Relaxed structures from a DFT study of Zn on Sn's site in free-standing monolayer SnS (puckered)

They can include metastable forms and reference structures, such as a clean host or a free molecule. Learned potentials proposed many of the starting structures, and made any amorphous part.

A slab (S50Sn49Zn), relaxed in HSE06:
100
Lattice="19.8228 0 0 0 22.1929 0 0 0 19" pbc="T T F"
Sn 4.003 4.475 7.945
Sn 19.783 4.476 7.945
Sn 7.942 4.415 8.021
Sn 15.846 4.415 8.021
Sn 4.033 22.106 7.995
Sn 19.757 22.108 7.994
S 1.981 2.782 8.076
Sn 11.894 4.415 8.058
Sn 3.969 8.875 8.068
Sn 7.936 8.88 8.099
Sn 11.893 8.87 8.103
Sn 15.85 8.881 8.099
Sn 19.818 8.876 8.068
Sn 3.969 13.298 8.114
Sn 7.937 13.301 8.135
Sn 15.85 13.301 8.135
Sn 19.819 13.298 8.114
Sn 3.97 17.709 8.09
Sn 7.939 17.725 8.123
Sn 11.894 17.74 8.141
Sn 15.849 17.726 8.123
Sn 19.818 17.71 8.09
Sn 7.944 22.174 8.073
Sn 11.895 22.166 8.079
Sn 15.845 22.172 8.073
Sn 11.893 13.305 8.151
S 5.948 2.689 8.358
S 9.914 2.675 8.433
S 13.874 2.674 8.433
S 17.838 2.69 8.358
S 1.982 7.136 8.411
S 5.955 7.147 8.448
S 17.832 7.147 8.447
S 1.983 20.433 8.408
S 9.912 7.131 8.461
S 13.874 7.132 8.461
S 1.982 11.567 8.489
S 5.955 11.567 8.502
S 9.917 11.565 8.524
S 13.869 11.564 8.524
S 17.833 11.567 8.502
S 1.983 15.984 8.49
S 5.957 15.988 8.506
S 9.918 16 8.537
S 13.87 16.001 8.537
S 17.831 15.988 8.505
S 5.97 20.4 8.466
S 9.912 20.432 8.482
S 13.876 20.432 8.482
S 17.819 20.401 8.466
Zn 1.985 1.636 10.022
S 0.048 0.525 10.517
S 3.919 0.523 10.519
S 0.015 4.849 10.489
S 3.948 4.849 10.489
S 7.915 4.881 10.546
S 15.871 4.882 10.546
S 7.893 0.499 10.575
S 11.894 0.474 10.592
S 15.896 0.497 10.576
S 11.894 4.893 10.578
S 0.003 9.324 10.597
S 3.961 9.324 10.597
S 7.927 9.325 10.628
S 11.893 9.317 10.634
S 15.86 9.325 10.628
S 0.001 13.777 10.636
S 3.964 13.777 10.636
S 0.007 18.223 10.602
S 3.959 18.223 10.602
S 7.927 18.235 10.643
S 15.862 18.235 10.643
S 7.929 13.779 10.659
S 11.894 13.78 10.675
S 15.858 13.778 10.659
S 11.894 18.255 10.657
Sn 5.887 2.284 10.891
Sn 17.904 2.283 10.891
Sn 1.981 6.57 10.918
Sn 1.983 19.975 10.946
Sn 9.892 2.207 10.961
Sn 13.898 2.206 10.961
Sn 5.907 6.588 10.953
Sn 9.899 6.616 10.971
Sn 13.887 6.618 10.971
Sn 17.879 6.589 10.953
Sn 9.909 11.05 11.037
Sn 13.877 11.049 11.037
Sn 1.982 11.051 11.005
Sn 5.938 11.051 11.017
Sn 17.848 11.051 11.017
Sn 1.982 15.512 11.015
Sn 5.942 15.509 11.028
Sn 17.845 15.509 11.028
Sn 5.947 19.948 10.995
Sn 17.842 19.949 10.995
Sn 9.909 19.992 11.01
Sn 13.88 19.992 11.01
Sn 9.91 15.51 11.055
Sn 13.878 15.51 11.055

A slab (S50Sn49Zn), relaxed in HSE06:
100
Lattice="19.8228 0 0 0 22.1929 0 0 0 19" pbc="T T F"
S 2.066 2.635 7.816
Sn 4.046 4.381 7.876
Sn 19.747 22.095 8.031
Sn 3.937 0.024 8.113
Sn 0.087 4.359 8.101
Sn 7.966 4.377 8.056
Sn 11.893 4.393 8.117
Sn 15.855 4.464 8.138
Sn 15.823 22.132 8.142
Sn 0.062 8.839 8.198
Sn 3.933 8.836 8.197
Sn 7.933 8.934 8.16
Sn 11.861 8.942 8.181
Sn 15.857 8.885 8.202
Sn 0.01 13.313 8.248
Sn 3.96 13.322 8.232
Sn 3.956 17.74 8.217
Sn 15.846 17.721 8.238
Sn 19.813 17.719 8.202
Sn 7.904 22.128 8.153
Sn 11.878 22.111 8.157
Sn 7.9 13.339 8.255
Sn 11.918 13.303 8.303
Sn 15.882 13.313 8.271
Sn 7.935 17.72 8.269
Sn 11.889 17.724 8.262
S 5.994 2.644 8.397
S 9.924 2.643 8.483
S 13.893 2.705 8.526
S 17.799 2.71 8.453
S 17.884 7.111 8.519
S 5.976 7.181 8.476
S 9.912 7.187 8.528
S 13.836 7.206 8.54
S 1.963 20.445 8.477
S 17.794 20.373 8.527
S 1.969 7.043 8.566
S 13.938 11.506 8.648
S 1.989 11.586 8.619
S 5.931 11.576 8.613
S 9.905 11.616 8.637
S 17.838 11.561 8.623
S 1.971 15.989 8.615
S 5.947 16.005 8.641
S 17.835 15.988 8.632
S 5.904 20.435 8.601
S 9.908 20.395 8.584
S 13.856 20.377 8.568
S 9.92 15.954 8.663
S 13.864 15.984 8.668
Zn 1.789 2.107 10.106
S 4.085 4.796 10.449
S 0.032 0.538 10.509
S 15.853 0.445 10.641
S 7.882 0.47 10.645
S 3.718 0.761 10.579
S 0.558 4.157 10.64
S 7.942 4.876 10.576
S 11.853 4.892 10.63
S 11.89 0.46 10.665
S 15.813 5.037 10.668
S 0.031 9.344 10.722
S 3.958 9.3 10.72
S 7.913 9.342 10.699
S 11.865 9.382 10.73
S 0.004 18.262 10.707
S 3.928 18.252 10.724
S 15.972 9.179 10.78
S 11.936 13.721 10.834
S 3.956 13.797 10.759
S 7.909 13.785 10.787
S 15.871 13.792 10.793
S 19.818 13.772 10.773
S 7.915 18.238 10.784
S 11.88 18.234 10.773
S 15.862 18.235 10.755
Sn 9.86 2.177 11.018
Sn 13.884 2.168 11.04
Sn 17.905 2.222 10.971
Sn 5.821 2.281 10.957
Sn 2.036 6.271 11.041
Sn 5.954 6.583 10.968
Sn 9.875 6.62 11.027
Sn 17.608 6.918 11.023
Sn 1.957 20.055 11.022
Sn 13.759 6.662 11.053
Sn 5.916 11.042 11.123
Sn 2.019 11.056 11.132
Sn 9.851 11.093 11.148
Sn 13.84 11.056 11.141
Sn 17.916 11.07 11.129
Sn 1.978 15.533 11.139
Sn 5.928 19.968 11.11
Sn 9.903 19.994 11.119
Sn 13.872 19.981 11.106
Sn 17.834 19.986 11.065
Sn 5.924 15.532 11.162
Sn 9.915 15.483 11.178
Sn 13.895 15.52 11.184
Sn 17.854 15.529 11.155

A slab (S50Sn49Zn, charge -1, net moment 1 μB), relaxed in r2SCAN+rVV10:
100
Lattice="19.7938 0 0 0 21.7673 0 0 0 19" pbc="T T F"
S 2.041 2.543 7.902
Sn 3.976 4.283 7.882
Sn 15.776 8.842 7.927
Sn 19.743 21.709 7.944
Sn 3.929 0.08 8.005
Sn 7.942 4.321 7.992
Sn 11.907 4.348 8.012
Sn 15.891 4.25 7.984
Sn 0.064 8.663 8.008
Sn 7.925 8.745 8.033
Sn 11.889 8.713 7.997
Sn 0.015 13.072 8.038
Sn 15.834 13.103 8.031
Sn 0.01 17.417 8.024
Sn 3.969 17.439 8.047
Sn 15.822 17.42 8.041
Sn 11.867 21.734 8.03
Sn 15.82 21.73 8.044
Sn 7.905 21.759 8.046
Sn 3.872 8.578 8.129
Sn 3.957 13.057 8.065
Sn 7.883 13.054 8.076
Sn 11.844 13.132 8.065
Sn 11.843 17.42 8.071
Sn 7.888 17.45 8.086
S 17.733 7.127 8.155
S 5.99 2.568 8.402
S 9.926 2.608 8.436
S 13.872 2.582 8.429
S 5.972 7.003 8.442
S 9.915 6.989 8.424
S 13.87 6.992 8.368
S 17.819 11.348 8.421
S 1.99 20.038 8.403
S 17.775 19.96 8.427
S 17.824 2.505 8.514
S 5.91 11.289 8.479
S 1.988 11.352 8.487
S 9.888 11.358 8.482
S 13.823 11.417 8.468
S 1.994 15.694 8.468
S 5.94 15.696 8.503
S 9.847 15.698 8.51
S 13.835 15.681 8.487
S 17.817 15.697 8.467
S 9.904 20.009 8.489
S 13.831 19.987 8.464
S 5.925 20.061 8.501
Sn 0.004 4.347 8.583
S 1.923 6.79 8.596
Zn 1.897 1.911 10.171
S 0.055 0.372 10.461
S 3.808 0.61 10.531
S 4.122 4.684 10.462
S 7.97 4.783 10.514
S 11.931 4.809 10.524
S 15.892 4.814 10.471
S 19.774 9.137 10.533
S 11.894 9.157 10.527
S 15.826 9.162 10.481
S 0.016 17.876 10.543
S 15.809 0.348 10.568
S 7.926 0.443 10.558
S 11.889 0.445 10.551
Sn 18.03 6.355 10.586
S 3.927 9.1 10.632
S 7.931 9.148 10.567
S -0.001 13.522 10.564
S 3.957 13.512 10.591
S 7.89 13.493 10.603
S 11.849 13.539 10.599
S 15.841 13.526 10.561
S 11.856 17.842 10.595
S 3.954 17.879 10.566
S 7.895 17.897 10.62
S 15.829 17.855 10.571
Sn 9.951 6.523 10.945
Sn 13.95 6.562 10.897
Sn 17.819 10.856 10.946
Sn 1.97 19.661 10.946
Sn 13.887 2.147 10.958
Sn 17.9 2.053 11.03
Sn 5.855 2.221 10.953
Sn 9.885 2.173 10.967
S 0.785 3.768 11.01
Sn 5.984 6.481 10.952
Sn 1.948 10.836 11.006
Sn 5.911 10.839 11.003
Sn 9.91 10.877 10.996
Sn 13.877 10.882 10.978
Sn 5.922 15.241 11.025
Sn 9.864 15.247 11.032
Sn 17.819 15.248 10.994
Sn 1.978 15.254 10.995
Sn 13.852 15.253 11.011
Sn 5.917 19.62 11.01
Sn 9.89 19.615 11.019
Sn 13.852 19.589 11.001
Sn 17.823 19.591 10.963
Sn 2.04 6.092 11.118

A slab (S50Sn49Zn, charge -2), relaxed in r2SCAN+rVV10:
100
Lattice="19.7938 0 0 0 21.7673 0 0 0 19" pbc="T T F"
S 2.22 2.248 7.849
Sn 3.9 0.141 7.936
Sn 3.948 4.185 7.9
Sn 15.846 4.232 8.044
Sn 7.947 4.33 8.029
Sn 15.769 8.875 8
Sn 19.723 21.743 7.96
Sn 11.888 4.351 8.076
Sn 0.034 8.672 8.095
Sn 11.892 8.748 8.089
Sn 7.904 8.77 8.107
Sn 0.005 13.087 8.13
Sn 15.833 13.117 8.136
Sn 0.005 17.439 8.089
Sn 15.819 17.436 8.137
Sn 3.971 17.48 8.112
Sn 7.904 21.642 8.096
Sn 11.867 21.719 8.105
Sn 15.816 21.758 8.125
Sn 3.834 8.591 8.202
Sn 3.949 13.091 8.152
Sn 7.878 13.105 8.178
Sn 11.831 13.183 8.17
Sn 11.841 17.394 8.178
Sn 7.878 17.505 8.185
S 17.7 7.163 8.259
S 6.025 2.565 8.415
S 1.97 20.068 8.4
S 9.919 2.611 8.476
S 13.817 2.556 8.478
S 5.953 7.017 8.472
S 9.907 7.026 8.487
S 13.856 7.023 8.451
S 17.822 11.36 8.525
S 1.985 15.721 8.54
S 17.752 19.969 8.478
S 17.776 2.525 8.551
S 1.914 6.812 8.644
S 5.907 11.332 8.564
S 1.986 11.381 8.565
S 9.871 11.4 8.574
S 13.81 11.462 8.566
S 5.932 15.739 8.59
S 9.878 15.683 8.641
S 13.85 15.673 8.603
S 17.813 15.72 8.555
S 6.046 19.877 8.579
S 9.93 19.96 8.589
S 13.836 19.998 8.551
Sn 19.601 4.545 8.763
Zn 1.952 1.865 10.146
S 0.042 0.379 10.473
S 3.878 0.534 10.505
S 4.118 4.648 10.473
S 7.966 4.792 10.548
S 15.833 4.765 10.52
S 15.791 9.201 10.545
S 7.928 0.416 10.591
S 11.872 0.442 10.617
S 15.807 0.373 10.647
S 11.912 4.82 10.583
S 19.784 9.131 10.618
S 7.909 9.159 10.639
S 11.878 9.191 10.617
S 0.026 17.92 10.597
S 3.936 17.91 10.628
Sn 18.001 6.29 10.706
S 3.927 9.117 10.705
S -0.001 13.547 10.651
S 3.947 13.548 10.673
S 7.874 13.536 10.705
S 11.862 13.533 10.71
S 15.861 13.537 10.666
S 7.952 17.83 10.743
S 11.888 17.842 10.699
S 15.838 17.879 10.661
Sn 5.866 2.181 10.962
Sn 9.871 2.163 11.001
Sn 13.881 2.159 11.011
S 0.868 3.676 11.028
Sn 5.955 6.457 10.968
Sn 9.939 6.533 10.998
Sn 13.967 6.55 10.97
Sn 17.813 10.829 11.043
Sn 17.839 19.637 11.011
Sn 1.98 19.732 10.952
Sn 17.929 2.119 11.056
Sn 2.021 6.033 11.147
Sn 1.936 10.837 11.078
Sn 5.897 10.854 11.079
Sn 9.892 10.894 11.077
Sn 13.867 10.916 11.07
Sn 13.858 15.244 11.121
Sn 1.972 15.292 11.064
Sn 5.91 15.283 11.108
Sn 17.827 15.272 11.078
Sn 5.954 19.59 11.077
Sn 9.912 19.583 11.12
Sn 13.871 19.613 11.085
Sn 9.87 15.263 11.151

A slab (S50Sn49Zn, charge +2), relaxed in HSE06:
100
Lattice="19.8228 0 0 0 22.1929 0 0 0 19" pbc="T T F"
S 2.615 2.002 7.852
Sn 19.675 0.024 7.982
Sn 4.14 4.311 7.984
Sn 19.683 4.576 8.008
Sn 7.909 8.853 8.025
Sn 11.758 8.936 8.037
Sn 0.041 13.253 8.042
Sn 3.951 13.251 8.033
Sn 7.852 13.323 8.036
Sn 15.931 13.282 8.041
Sn 7.936 17.649 8.011
Sn 19.813 17.677 8.032
Sn 15.846 17.753 8.048
Sn 15.809 22.157 8.041
Sn 7.995 0.294 8.121
Sn 11.91 4.412 8.077
Sn 8.031 4.459 8.117
Sn 15.746 4.534 8.056
Sn 0.094 8.718 8.06
Sn 3.987 8.82 8.055
Sn 15.679 9.028 8.076
Sn 11.886 13.249 8.066
Sn 3.927 17.711 8.062
Sn 11.888 17.785 8.062
Sn 11.904 22.185 8.063
S 17.735 2.847 8.402
S 5.98 7.079 8.416
S 14.039 11.35 8.41
S 1.996 11.507 8.449
S 9.873 11.624 8.44
S 17.856 11.551 8.448
S 9.929 15.94 8.442
S 13.838 16.035 8.44
S 17.848 15.986 8.425
S 17.806 20.409 8.43
S 9.853 20.554 8.437
S 5.661 20.901 8.446
S 9.943 2.655 8.524
S 13.872 2.706 8.5
S 18.174 6.727 8.488
S 2.063 7.043 8.462
S 9.886 7.139 8.499
S 13.766 7.284 8.453
S 5.934 11.546 8.465
S 1.988 15.976 8.459
S 5.925 15.993 8.452
S 13.863 20.403 8.453
S 1.973 20.583 8.533
S 6.071 2.689 8.566
Sn 3.722 0.089 8.831
Zn 1.737 2.166 10.16
S 0.612 4.202 10.448
S 19.801 0.606 10.468
S 4.119 4.824 10.525
S 7.824 18.347 10.491
S 11.921 0.435 10.61
S 15.887 0.472 10.557
S 7.983 4.917 10.643
S 11.875 4.931 10.592
S 15.742 5.087 10.594
S 16.072 9.085 10.609
S 0.034 9.307 10.575
S 3.981 9.282 10.588
S 7.902 9.341 10.555
S 11.823 9.468 10.583
S 11.995 13.632 10.595
S 0.007 13.744 10.575
S 3.965 13.762 10.569
S 7.913 13.794 10.579
S 15.856 13.801 10.558
S 15.853 18.199 10.586
S 19.807 18.206 10.56
S 3.937 18.279 10.59
S 11.827 18.267 10.582
S 7.908 0.554 10.668
Sn 17.848 2.293 10.935
Sn 13.904 2.167 11.019
Sn 2.055 6.346 10.963
Sn 5.989 6.667 10.959
Sn 9.926 6.674 11.036
Sn 13.749 6.743 11
Sn 17.635 6.855 10.99
Sn 2.017 11.025 10.983
Sn 5.911 11.047 10.998
Sn 17.932 11.031 10.973
Sn 9.797 11.141 10.987
Sn 13.79 11.133 10.951
Sn 9.943 15.426 10.96
Sn 1.981 15.461 10.994
Sn 5.91 15.513 10.989
Sn 13.911 15.537 10.956
Sn 17.862 15.503 10.965
Sn 5.893 20.018 10.985
Sn 13.848 19.951 10.99
Sn 17.794 19.961 10.961
Sn 9.877 20.057 10.951
S 3.664 0.934 11.083
Sn 9.966 2.19 11.073
Sn 5.987 2.453 11.148
Sn 1.881 19.894 11.087

A slab (S50Sn49Zn, charge +2), relaxed in HSE06:
100
Lattice="19.8228 0 0 0 22.1929 0 0 0 19" pbc="T T F"
S 2.635 1.975 7.854
Sn 19.694 0 7.985
Sn 4.152 4.288 7.994
Sn 19.701 4.547 8.009
Sn 7.928 8.82 8.031
Sn 11.782 8.91 8.047
Sn 3.972 13.222 8.041
Sn 7.872 13.292 8.043
Sn 15.95 13.254 8.047
Sn 7.955 17.61 8.012
Sn 0.009 17.651 8.036
Sn 15.826 22.127 8.043
Sn 8.01 0.269 8.119
Sn 8.054 4.439 8.119
Sn 11.927 4.379 8.078
Sn 15.763 4.506 8.064
Sn 0.112 8.692 8.071
Sn 4.008 8.79 8.062
Sn 15.704 8.992 8.09
Sn 0.061 13.223 8.051
Sn 11.905 13.217 8.072
Sn 3.945 17.683 8.063
Sn 15.863 17.724 8.051
Sn 11.904 17.754 8.065
Sn 11.92 22.156 8.061
S 17.754 2.82 8.405
S 5.997 7.044 8.423
S 14.056 11.326 8.418
S 9.892 11.593 8.448
S 9.949 15.905 8.448
S 13.856 16.005 8.444
S 17.869 15.958 8.429
S 17.826 20.38 8.431
S 9.87 20.526 8.436
S 5.68 20.87 8.444
S 9.961 2.625 8.524
S 13.891 2.678 8.504
S 18.193 6.702 8.496
S 2.082 7.017 8.467
S 9.908 7.111 8.506
S 13.789 7.256 8.463
S 2.017 11.478 8.458
S 5.953 11.516 8.473
S 17.875 11.523 8.459
S 2.008 15.948 8.463
S 5.941 15.962 8.455
S 13.881 20.371 8.453
S 1.99 20.556 8.534
S 6.093 2.671 8.566
Sn 3.741 0.061 8.829
Zn 1.766 2.137 10.173
S 0.631 4.169 10.449
S -0.001 0.579 10.471
S 4.132 4.794 10.537
S 7.843 18.318 10.489
S 11.94 0.401 10.61
S 15.904 0.441 10.558
S 8.003 4.887 10.648
S 11.894 4.9 10.594
S 15.763 5.057 10.602
S 16.094 9.053 10.622
S 0.056 9.279 10.586
S 4 9.251 10.596
S 7.921 9.308 10.561
S 11.846 9.441 10.593
S 12.015 13.601 10.603
S 0.028 13.718 10.582
S 3.984 13.734 10.576
S 7.93 13.765 10.586
S 15.874 13.777 10.564
S 0.004 18.18 10.563
S 11.845 18.238 10.584
S 15.874 18.17 10.589
S 3.957 18.253 10.591
S 7.928 0.529 10.666
Sn 17.868 2.263 10.938
Sn 9.896 20.031 10.949
Sn 13.922 2.136 11.023
Sn 2.066 6.316 10.968
Sn 6.005 6.635 10.967
Sn 9.947 6.642 11.041
Sn 13.768 6.71 11.011
Sn 17.655 6.826 11
Sn 2.037 10.996 10.992
Sn 5.931 11.014 11.005
Sn 17.95 10.999 10.984
Sn 9.816 11.108 10.995
Sn 13.803 11.118 10.958
Sn 1.999 15.435 10.999
Sn 9.96 15.396 10.967
Sn 5.927 15.485 10.994
Sn 13.93 15.512 10.961
Sn 17.882 15.478 10.969
Sn 13.865 19.924 10.99
Sn 17.811 19.937 10.963
Sn 5.915 19.988 10.983
S 3.683 0.904 11.082
Sn 9.989 2.162 11.073
Sn 6.011 2.428 11.146
Sn 1.901 19.868 11.088

A slab (S50Sn49Zn, charge +1, net moment 1 μB), relaxed in HSE06:
100
Lattice="19.8228 0 0 0 22.1929 0 0 0 19" pbc="T T F"
Sn 4.032 22.105 7.926
Sn 19.756 22.105 7.925
Sn 3.996 4.518 8.028
Sn 19.793 4.518 8.028
Sn 7.942 22.18 8.006
Sn 11.894 22.178 8.006
Sn 15.846 22.18 8.005
S 1.983 2.825 8.128
Sn 11.894 4.446 8.094
Sn 7.938 4.451 8.071
Sn 15.85 4.451 8.071
Sn 3.971 8.873 8.127
Sn 19.817 8.873 8.127
Sn 3.969 17.684 8.055
Sn 7.939 17.698 8.079
Sn 11.894 17.71 8.093
Sn 15.849 17.698 8.078
Sn 19.819 17.684 8.054
Sn 7.939 8.882 8.154
Sn 11.894 8.871 8.161
Sn 15.85 8.882 8.153
Sn 3.968 13.296 8.159
Sn 7.935 13.298 8.175
Sn 11.894 13.304 8.183
Sn 15.853 13.298 8.175
Sn 19.821 13.296 8.159
S 1.983 20.424 8.319
S 5.941 2.717 8.354
S 9.911 2.695 8.416
S 13.877 2.696 8.415
S 17.848 2.718 8.353
S 5.971 20.394 8.378
S 9.911 20.434 8.383
S 13.877 20.434 8.382
S 17.817 20.394 8.376
S 1.983 7.117 8.467
S 5.957 7.134 8.496
S 9.913 7.12 8.504
S 13.875 7.12 8.503
S 17.832 7.134 8.496
S 1.983 11.56 8.528
S 5.953 11.558 8.535
S 9.916 11.557 8.547
S 13.872 11.557 8.547
S 17.835 11.558 8.535
S 1.983 15.961 8.488
S 5.955 15.967 8.5
S 9.919 15.975 8.525
S 13.869 15.975 8.524
S 17.833 15.966 8.499
Zn 1.982 1.6 10.029
S 11.894 0.45 10.538
S 0.037 0.488 10.47
S 3.928 0.488 10.471
S 7.893 0.476 10.527
S 15.895 0.476 10.526
S 0.011 4.854 10.576
S 3.955 4.854 10.576
S 7.916 4.866 10.608
S 11.894 4.876 10.627
S 15.873 4.866 10.608
S 0.007 18.239 10.568
S 3.958 18.239 10.569
S 7.931 18.249 10.598
S 15.857 18.249 10.597
S 11.894 18.272 10.607
S 0.003 9.32 10.66
S 3.963 9.32 10.66
S 7.93 9.326 10.686
S 11.894 9.318 10.694
S 15.858 9.326 10.686
S 0 13.778 10.684
S 3.965 13.778 10.684
S 7.93 13.779 10.701
S 11.894 13.779 10.709
S 15.858 13.779 10.7
Sn 9.894 2.189 10.94
Sn 13.894 2.189 10.939
Sn 5.89 2.261 10.882
Sn 17.897 2.261 10.881
Sn 1.982 19.997 10.86
Sn 5.951 19.971 10.913
Sn 9.91 20.018 10.914
Sn 13.878 20.017 10.913
Sn 17.837 19.97 10.912
Sn 1.983 6.578 10.988
Sn 5.918 6.593 11.017
Sn 9.902 6.607 11.025
Sn 13.886 6.607 11.025
Sn 17.871 6.593 11.017
Sn 1.983 15.525 11.028
Sn 5.944 15.523 11.037
Sn 17.844 15.523 11.037
Sn 1.983 11.054 11.053
Sn 5.942 11.055 11.061
Sn 9.912 11.058 11.075
Sn 13.876 11.058 11.075
Sn 17.846 11.055 11.061
Sn 9.911 15.522 11.06
Sn 13.877 15.522 11.059

A slab (S50Sn49Zn, charge +1, net moment 1 μB), relaxed in HSE06:
100
Lattice="19.8228 0 0 0 22.1929 0 0 0 19" pbc="T T F"
S 2.34 2.286 7.899
Sn 4.084 4.281 7.938
Sn 19.718 0.024 8.041
Sn 7.995 4.374 8.113
Sn 11.892 4.407 8.137
Sn 3.977 8.823 8.136
Sn 7.911 8.898 8.1
Sn 11.765 8.973 8.134
Sn 0.043 13.284 8.145
Sn 3.944 13.303 8.129
Sn 7.843 13.377 8.142
Sn 0.005 17.733 8.1
Sn 3.947 17.783 8.135
Sn 15.873 17.763 8.144
Sn 11.882 22.149 8.149
Sn 15.817 22.161 8.119
Sn 7.929 0.04 8.178
Sn 15.763 4.544 8.159
Sn 19.752 4.514 8.163
Sn 0.086 8.686 8.159
Sn 15.707 9.043 8.205
Sn 11.872 13.326 8.19
Sn 15.949 13.279 8.157
Sn 7.967 17.696 8.18
Sn 11.928 17.763 8.175
Sn 3.868 0.198 8.484
S 6.024 2.595 8.511
S 9.948 2.652 8.542
S 17.74 2.843 8.496
S 2.068 7.021 8.542
S 5.994 7.136 8.462
S 9.885 7.17 8.532
S 13.769 7.318 8.541
S 14.063 11.362 8.512
S 2.001 11.549 8.531
S 5.928 11.59 8.545
S 9.867 11.687 8.541
S 9.991 15.902 8.533
S 1.989 16.021 8.527
S 5.937 16.047 8.542
S 13.881 16.017 8.55
S 17.867 16.016 8.513
S 13.869 20.401 8.532
S 17.805 20.415 8.491
S 2.006 20.618 8.481
S 13.869 2.712 8.558
S 18.176 6.724 8.589
S 17.879 11.553 8.553
S 9.897 20.438 8.553
S 5.867 20.576 8.566
Zn 1.77 2.142 10.211
S 19.809 0.59 10.541
S 4.124 4.789 10.5
S 15.87 0.47 10.631
S 0.598 4.181 10.63
S 7.963 4.882 10.628
S 11.865 4.943 10.649
S 7.901 9.375 10.631
S 0.026 18.285 10.611
S 11.904 0.433 10.678
S 7.909 0.495 10.703
S 15.732 5.094 10.691
S 16.098 9.077 10.731
S 0.065 9.303 10.667
S 3.983 9.305 10.663
S 11.805 9.503 10.676
S 12.041 13.622 10.722
S 0.021 13.782 10.667
S 3.955 13.81 10.655
S 15.9 13.808 10.672
S 7.897 13.85 10.682
S 7.942 18.2 10.695
S 11.889 18.234 10.697
S 15.878 18.217 10.676
S 3.94 18.292 10.657
S 3.718 0.828 10.888
Sn 17.856 2.269 11.017
Sn 2.085 6.302 11.04
Sn 5.977 6.61 10.977
Sn 9.887 6.649 11.049
Sn 13.745 11.21 11.041
Sn 17.89 15.539 11.044
Sn 1.949 20.041 11.032
Sn 17.835 19.993 11.02
Sn 9.912 2.173 11.083
Sn 13.883 2.171 11.069
Sn 5.913 2.347 11.101
Sn 13.736 6.752 11.074
Sn 17.648 6.853 11.081
Sn 2.024 11.043 11.055
Sn 17.95 11.012 11.07
Sn 5.906 11.068 11.065
Sn 9.782 11.168 11.077
Sn 1.981 15.534 11.055
Sn 9.928 15.473 11.052
Sn 13.952 15.539 11.064
Sn 5.891 15.571 11.074
Sn 5.964 19.96 11.07
Sn 9.925 19.991 11.075
Sn 13.887 19.964 11.067

A slab (S50Sn49Zn, charge +1, net moment 1 μB), relaxed in HSE06:
100
Lattice="19.8228 0 0 0 22.1929 0 0 0 19" pbc="T T F"
Sn 4.001 22.112 7.896
Sn 19.744 22.074 7.91
Sn 7.931 0.015 7.955
Sn 11.895 0.009 7.963
Sn 7.941 4.443 7.982
Sn 11.892 4.435 8.019
Sn 4.026 4.625 7.988
Sn 7.925 13.245 8.016
Sn 11.918 13.243 8.033
Sn 3.953 13.261 8.026
Sn 15.87 13.264 8.047
Sn 19.819 13.269 8.047
Sn 3.962 17.675 7.961
Sn 7.934 17.695 7.97
Sn 11.893 17.706 7.986
Sn 15.851 17.684 7.992
Sn 19.816 17.671 7.978
Sn 15.856 22.163 7.972
S 1.896 2.983 8.116
Sn 15.823 4.558 8.082
Sn 15.871 8.837 8.126
Sn 0.001 8.858 8.122
Sn 3.967 8.859 8.087
Sn 7.955 8.89 8.057
Sn 11.887 8.876 8.069
S 5.907 2.759 8.315
S 1.96 20.419 8.313
S 5.938 20.427 8.326
S 9.906 20.472 8.333
S 13.897 20.457 8.344
S 9.912 2.688 8.368
S 13.911 2.732 8.395
S 17.92 2.896 8.387
S 9.919 7.135 8.445
S 5.927 11.502 8.417
S 9.922 11.527 8.435
S 13.91 11.487 8.436
S 1.981 15.947 8.387
S 17.831 15.949 8.402
S 5.957 15.96 8.374
S 9.916 15.962 8.377
S 13.862 15.969 8.407
S 17.818 20.375 8.367
Sn 19.802 4.615 8.462
S 1.912 7.05 8.51
S 17.928 7.017 8.544
S 13.888 7.138 8.481
S 5.957 7.163 8.462
S 1.975 11.531 8.459
S 17.84 11.537 8.476
Zn 1.941 1.656 9.972
S 0.018 0.522 10.443
S 3.877 0.545 10.416
S 7.873 0.495 10.469
S 11.902 0.465 10.487
S 15.917 0.51 10.478
S 3.977 4.916 10.549
S 7.926 4.877 10.521
S 7.925 13.748 10.536
S 3.974 13.768 10.544
S 0.003 18.186 10.498
S 3.961 18.203 10.475
S 7.924 18.239 10.486
S 15.848 18.203 10.515
S 11.887 18.258 10.497
S 11.889 4.885 10.554
S 15.851 4.921 10.632
S 0.003 9.342 10.638
S 3.949 9.317 10.601
S 7.937 9.348 10.586
S 11.895 9.337 10.598
S 15.889 9.3 10.637
S 11.903 13.742 10.553
S 0.002 13.769 10.568
S 15.847 13.773 10.567
Sn 5.876 2.278 10.837
Sn 9.884 2.184 10.893
Sn 13.886 2.2 10.909
Sn 17.881 2.244 10.918
S 0.039 4.91 10.903
Sn 1.989 15.511 10.924
Sn 5.949 15.507 10.907
Sn 9.913 15.484 10.902
Sn 13.87 15.506 10.937
Sn 17.837 15.508 10.936
Sn 1.981 19.937 10.854
Sn 5.943 19.942 10.858
Sn 17.834 19.901 10.9
Sn 9.903 20.001 10.862
Sn 13.872 19.974 10.875
Sn 5.973 6.619 10.984
Sn 9.902 6.612 10.959
Sn 13.835 6.635 11.01
Sn 1.988 11.091 10.99
Sn 5.954 11.072 10.954
Sn 9.914 11.083 10.975
Sn 13.878 11.059 10.971
Sn 17.847 11.089 11.006
Sn 2.081 6.679 11.064
Sn 17.798 6.672 11.104
